Relaxed crystal structures

CuMg5O6 (C2/m), relaxed in r2SCAN+U:
{"group": "C2/m", "cell": {"a": 5.237, "b": 8.803, "c": 5.239, "beta": 111.87}, "sites": [["Cu", "2a", 0, 0, 0], ["Mg", "2d", 0, 0.5, 0.5], ["Mg", "4g", 0, 0.3354, 0], ["Mg", "4h", 0, 0.1633, 0.5], ["O", "4i", 0.2651, 0, 0.7358], ["O", "8j", 0.2439, 0.1667, 0.2468]]}

Cu3FeTa3O12 (R-3), relaxed in r2SCAN+U:
{"group": "R-3", "cell": {"a": 10.61, "c": 6.504}, "sites": [["Cu", "9e", 0.5, 0, 0], ["Fe", "3b", 0, 0, 0.5], ["Ta", "9d", 0.5, 0, 0.5], ["O", "18f", 0.849, 0.83, 0.3285], ["O", "18f", 0.7337, 0.9572, 0.0864]]}

TbCu3FeTi3O12 (R-3), relaxed in r2SCAN+U:
{"group": "R-3", "cell": {"a": 10.483, "c": 6.412}, "sites": [["Tb", "3a", 0, 0, 0], ["Cu", "9e", 0.5, 0, 0], ["Fe", "3b", 0, 0, 0.5], ["Ti", "9d", 0.5, 0, 0.5], ["O", "18f", 0.8564, 0.839, 0.3119], ["O", "18f", 0.7425, 0.9587, 0.083]]}

Cu3CdFeGaTa2O12 (P-1), relaxed in r2SCAN+U:
{"group": "P-1", "cell": {"a": 6.475, "b": 6.513, "c": 6.5, "alpha": 109.65, "beta": 109.61, "gamma": 109.35}, "sites": [["Cd", "1a", 0, 0, 0], ["Cu", "1g", 0, 0.5, 0.5], ["Cu", "1f", 0.5, 0, 0.5], ["Cu", "1e", 0.5, 0.5, 0], ["Fe", "1h", 0.5, 0.5, 0.5], ["Ta", "1b", 0, 0, 0.5], ["Ta", "1c", 0, 0.5, 0], ["Ga", "1d", 0.5, 0, 0], ["O", "2i", 0.1715, 0.3012, 0.4832], ["O", "2i", 0.4724, 0.1676, 0.2972], ["O", "2i", 0.3038, 0.4846, 0.1733], ["O", "2i", 0.8268, 0.3095, 0.129], ["O", "2i", 0.1276, 0.8202, 0.3074], ["O", "2i", 0.3039, 0.1291, 0.8208]]}

ErCu3FeTi3O12 (R-3), relaxed in r2SCAN+U:
{"group": "R-3", "cell": {"a": 10.461, "c": 6.404}, "sites": [["Er", "3a", 0, 0, 0], ["Cu", "9e", 0.5, 0, 0], ["Fe", "3b", 0, 0, 0.5], ["Ti", "9d", 0.5, 0, 0.5], ["O", "18f", 0.8568, 0.8397, 0.3106], ["O", "18f", 0.7431, 0.9587, 0.0828]]}

LaCu3FeHfTi2O12 (P-1), relaxed in r2SCAN+U:
{"group": "P-1", "cell": {"a": 6.527, "b": 6.54, "c": 6.586, "alpha": 109.71, "beta": 109.6, "gamma": 109.56}, "sites": [["La", "1a", 0, 0, 0], ["Cu", "1g", 0, 0.5, 0.5], ["Cu", "1f", 0.5, 0, 0.5], ["Cu", "1e", 0.5, 0.5, 0], ["Fe", "1h", 0.5, 0.5, 0.5], ["Hf", "1b", 0, 0, 0.5], ["Ti", "1c", 0, 0.5, 0], ["Ti", "1d", 0.5, 0, 0], ["O", "2i", 0.177, 0.3093, 0.4773], ["O", "2i", 0.4798, 0.1683, 0.2969], ["O", "2i", 0.2974, 0.4796, 0.1683], ["O", "2i", 0.8246, 0.3028, 0.1258], ["O", "2i", 0.1298, 0.8195, 0.2962], ["O", "2i", 0.3108, 0.1295, 0.8351]]}

HoCu3CrTi3O12 (R-3), relaxed in r2SCAN+U:
{"group": "R-3", "cell": {"a": 10.44, "c": 6.378}, "sites": [["Ho", "3a", 0, 0, 0], ["Cu", "9e", 0.5, 0, 0], ["Cr", "3b", 0, 0, 0.5], ["Ti", "9d", 0.5, 0, 0.5], ["O", "18f", 0.8586, 0.8408, 0.3138], ["O", "18f", 0.7431, 0.9591, 0.0823]]}

HoCu3CrTi3O12 (P2/c), relaxed in r2SCAN+U:
{"group": "P2/n", "cell": {"a": 7.376, "b": 7.38, "c": 7.374, "beta": 90.15}, "sites": [["Ho", "2e", 0.25, 0.2377, 0.25], ["Cu", "2e", 0.25, 0.7536, 0.25], ["Cu", "2f", 0.75, 0.2463, 0.25], ["Cu", "2f", 0.75, 0.752, 0.25], ["Cr", "2a", 0, 0, 0], ["Ti", "2b", 0.5, 0.5, 0], ["Ti", "2c", 0, 0.5, 0], ["Ti", "2d", 0.5, 0, 0], ["O", "4g", 0.5487, 0.4249, 0.2495], ["O", "4g", 0.5477, 0.0748, 0.2487], ["O", "4g", 0.2491, 0.5502, 0.4255], ["O", "4g", 0.2485, 0.9532, 0.4247], ["O", "4g", 0.4245, 0.2519, 0.5481], ["O", "4g", 0.075, 0.2509, 0.5479]]}

HoCu3CrTi3O12 (P1), relaxed in r2SCAN+U:
{"group": "P1", "cell": {"a": 5.017, "b": 5.127, "c": 9.783, "alpha": 87.36, "beta": 75.81, "gamma": 62.23}, "sites": [["Ho", "1a", 0, 0, 0], ["Cu", "1a", 0.0041, 0.4813, 0.5032], ["Cu", "1a", 0.27, 0.8672, 0.5638], ["Cu", "1a", 0.2793, 0.3659, 0.0966], ["Cr", "1a", 0.8144, 0.0869, 0.3146], ["Ti", "1a", 0.4506, 0.2755, 0.7619], ["Ti", "1a", 0.5127, 0.7321, 0.2785], ["Ti", "1a", 0.7575, 0.6282, 0.8063], ["O", "1a", 0.0466, 0.3785, 0.9101], ["O", "1a", 0.0996, 0.7916, 0.4136], ["O", "1a", 0.159, 0.5682, 0.6658], ["O", "1a", 0.2112, 0.039, 0.176], ["O", "1a", 0.4236, 0.5726, 0.9179], ["O", "1a", 0.4401, 0.0551, 0.4097], ["O", "1a", 0.4833, 0.9281, 0.692], ["O", "1a", 0.5971, 0.3627, 0.1775], ["O", "1a", 0.664, 0.987, 0.8965], ["O", "1a", 0.7378, 0.4511, 0.4006], ["O", "1a", 0.8013, 0.3169, 0.6732], ["O", "1a", 0.8629, 0.7661, 0.1776]]}
